Relaxed surfaces of LuTaSn2Ru4 (R-3m)

Miller indices refer to the conventional cell with roughly a = 4.5 Å, c = 22.2 Å. A slab's termination, or an adsorbate's site, needn't be the most stable one. Unless it was free, the lattice is the bulk crystal's, which may come from another functional.

A (0001) slab (4 Lu, 16 Ru, 8 Sn and 4 Ta atoms), relaxed in r2SCAN:
32
Lattice="4.5286 0 0 0 7.8438 0 0 0 30.049" pbc="T T F"
Lu 0 0.006 7.74
Ru 2.264 1.313 8.818
Ru 0 5.274 8.851
Sn 0 2.668 9.355
Sn 2.264 6.497 9.407
Ru 0 0.023 10.48
Ru 2.264 3.89 10.467
Ta 2.264 1.312 11.328
Ta 0 5.236 11.316
Ru 0 2.606 12.145
Ru 2.264 6.545 12.165
Sn 2.264 3.926 13.172
Sn 0 7.84 13.206
Ru 2.264 1.305 14.013
Ru 0 5.231 14.011
Lu 0 2.623 15.014
Lu 2.264 6.528 15.035
Ru 0 0.002 16.036
Ru 2.264 3.921 16.038
Sn 2.264 1.311 16.843
Sn 0 5.225 16.877
Ru 0 2.606 17.884
Ru 2.264 6.545 17.904
Ta 2.264 3.916 18.733
Ta 0 7.839 18.721
Ru 2.264 1.284 19.569
Ru 0 5.262 19.582
Sn 0 2.654 20.642
Sn 2.264 6.483 20.694
Ru 2.264 3.877 21.198
Ru 0 7.838 21.231
Lu 2.264 1.302 22.309

A (0001) slab (2 Lu, 8 Ru, 4 Sn and 2 Ta atoms), relaxed in r2SCAN with the first 6 atoms held:
16
Lattice="4.5286 0 0 -2.2643 3.9219 0 0 0 29.0231" pbc="T T F"
Ru 0 2.615 12.162
Sn 0 0 13.198
Ru 2.264 1.307 13.999
Lu 0 2.615 15.025
Ru 0 0 16.05
Sn 2.264 1.307 16.851
Lu 0 0 7.641
Ru 2.264 1.307 8.779
Sn 0 2.615 9.396
Ru 0 0 10.459
Ta 2.264 1.307 11.329
Ru 0 2.615 17.875
Ta 0 0 18.748
Ru 2.264 1.307 19.558
Sn 0 2.615 20.639
Ru 0 0 21.16

A (11-20) slab (5 Lu, 20 Ru, 10 Sn and 5 Ta atoms), relaxed in r2SCAN:
40
Lattice="7.8526 0 0 -2.6117 7.3963 0 0 0 24.2973" pbc="T T F"
Sn 5.267 1.858 7.435
Sn -0.027 5.538 7.435
Lu 0 0 7.466
Ru 0.076 2.859 7.71
Ru 5.165 4.538 7.71
Ru 2.748 0.929 7.801
Ta 2.62 3.698 7.816
Ru 2.492 6.467 7.801
Ru 6.465 0.9 9.838
Ru -1.224 6.497 9.838
Ta 3.926 0 9.867
Sn 1.258 1.809 9.887
Ru 3.847 2.761 9.904
Lu -1.306 3.698 9.871
Ru 1.394 4.635 9.904
Sn 3.983 5.587 9.887
Lu 0 0 12.149
Ru 2.691 0.966 12.149
Sn 5.286 1.832 12.149
Ru 0.1 2.818 12.149
Ta 2.62 3.698 12.149
Ru 5.141 4.578 12.149
Sn -0.045 5.564 12.149
Ru 2.55 6.43 12.149
Ta 3.926 0 14.43
Sn 1.258 1.809 14.411
Ru 3.847 2.761 14.393
Lu -1.306 3.698 14.426
Ru 1.394 4.635 14.393
Sn 3.983 5.587 14.411
Ru 6.465 0.9 14.46
Ru -1.224 6.497 14.46
Ru 2.748 0.929 16.496
Ta 2.62 3.698 16.481
Ru 2.492 6.467 16.496
Ru 0.076 2.859 16.587
Ru 5.165 4.538 16.587
Lu 0 0 16.831
Sn 5.267 1.858 16.862
Sn -0.027 5.538 16.862

A (01-18) slab (5 Lu, 20 Ru, 10 Sn and 5 Ta atoms), relaxed in r2SCAN:
40
Lattice="4.5286 0 0 0 12.8143 0 0 0 24.4686" pbc="T T F"
Sn 2.264 0.105 7.476
Sn 2.264 6.349 7.531
Lu 2.264 9.663 7.569
Ru 0 4.7 7.777
Ru 0 7.909 7.766
Ru 0 1.599 7.905
Ta 2.264 3.171 7.888
Ru 0 11.487 7.899
Ru 2.264 1.553 9.927
Ru 2.264 4.755 9.883
Lu 0 6.437 9.939
Sn 0 9.629 9.886
Sn 0 3.221 10.037
Ru 2.264 8.121 9.994
Ru 2.264 11.279 10.025
Ta 0 12.806 9.984
Ru 0 1.553 12.182
Lu 2.264 3.222 12.234
Sn 2.264 6.448 12.19
Ta 2.264 9.629 12.234
Ru 0 11.158 12.185
Ru 0 4.891 12.286
Ru 0 8.1 12.283
Sn 2.264 12.811 12.278
Sn 0 3.223 14.431
Ru 2.264 7.98 14.444
Lu 0 0.007 14.529
Ru 2.264 4.892 14.541
Ta 0 6.453 14.484
Ru 2.264 11.138 14.474
Ru 2.264 1.689 14.586
Sn 0 9.63 14.583
Ta 2.264 3.274 16.581
Ru 0 4.846 16.564
Ru 0 7.772 16.57
Ru 0 1.745 16.692
Ru 0 11.35 16.703
Sn 2.264 0.096 16.938
Lu 2.264 9.596 16.899
Sn 2.264 6.34 16.992

A (01-15) slab (8 Lu, 32 Ru, 16 Sn and 8 Ta atoms), relaxed in r2SCAN:
64
Lattice="9.0573 0 0 2.2643 9.8769 0 0 0 27.0007" pbc="T T F"
Sn 9.062 5.066 8.005
Ta 9.053 8.053 8.015
Sn 4.521 5.253 8.226
Ru 6.917 6.647 8.293
Ru 2.14 6.65 8.287
Lu 4.546 2.149 8.914
Lu 9.031 2.097 8.938
Ru 2.246 3.898 8.897
Ru 6.806 3.907 8.874
Ru 6.787 0.357 9.426
Ru 2.263 0.57 9.539
Sn 2.353 8.877 9.764
Sn 6.698 8.884 9.755
Ru 4.53 7.211 10.16
Ru 9.056 7.181 10.247
Ta 2.267 5.723 10.64
Ta 6.791 5.715 10.645
Ru 4.536 4.217 10.984
Ru 9.052 4.219 11.01
Sn 6.797 2.601 11.222
Sn 2.261 2.618 11.25
Ru 4.538 1.165 11.645
Ru 9.048 1.155 11.683
Lu 4.522 9.382 12.012
Lu 9.063 9.374 12.012
Ru 2.247 7.753 12.35
Ru 6.811 7.753 12.344
Sn 4.527 6.282 12.78
Sn 9.06 6.238 12.865
Ru 2.272 4.616 13.121
Ru 6.787 4.614 13.127
Ta 4.534 3.141 13.5
Ta 9.052 3.13 13.501
Ru 2.256 1.655 13.88
Ru 6.799 1.657 13.874
Sn 4.526 0.033 14.136
Sn 2.266 9.866 14.22
Ru 4.546 8.394 14.651
Ru 9.039 8.395 14.656
Lu 2.271 6.766 14.988
Lu 6.787 6.774 14.989
Ru 4.538 5.116 15.318
Ru 9.048 5.106 15.356
Sn 2.268 3.653 15.75
Sn 6.789 3.67 15.778
Ru 4.534 2.051 15.991
Ru 9.05 2.054 16.017
Ta 2.261 0.548 16.361
Ta 6.795 0.556 16.355
Ru 2.263 8.937 16.841
Ru 6.794 8.967 16.754
Sn 4.44 7.271 17.237
Sn 9.152 7.264 17.245
Ru 2.266 5.701 17.462
Ru 6.799 5.914 17.574
Ru 2.283 2.373 18.104
Ru 6.78 2.364 18.127
Lu 9.039 4.122 18.087
Lu 4.555 4.174 18.063
Ru 4.653 9.497 18.714
Ru 8.934 9.501 18.708
Sn 9.065 1.018 18.775
Sn 4.524 1.205 18.995
Ta 6.798 8.095 18.985
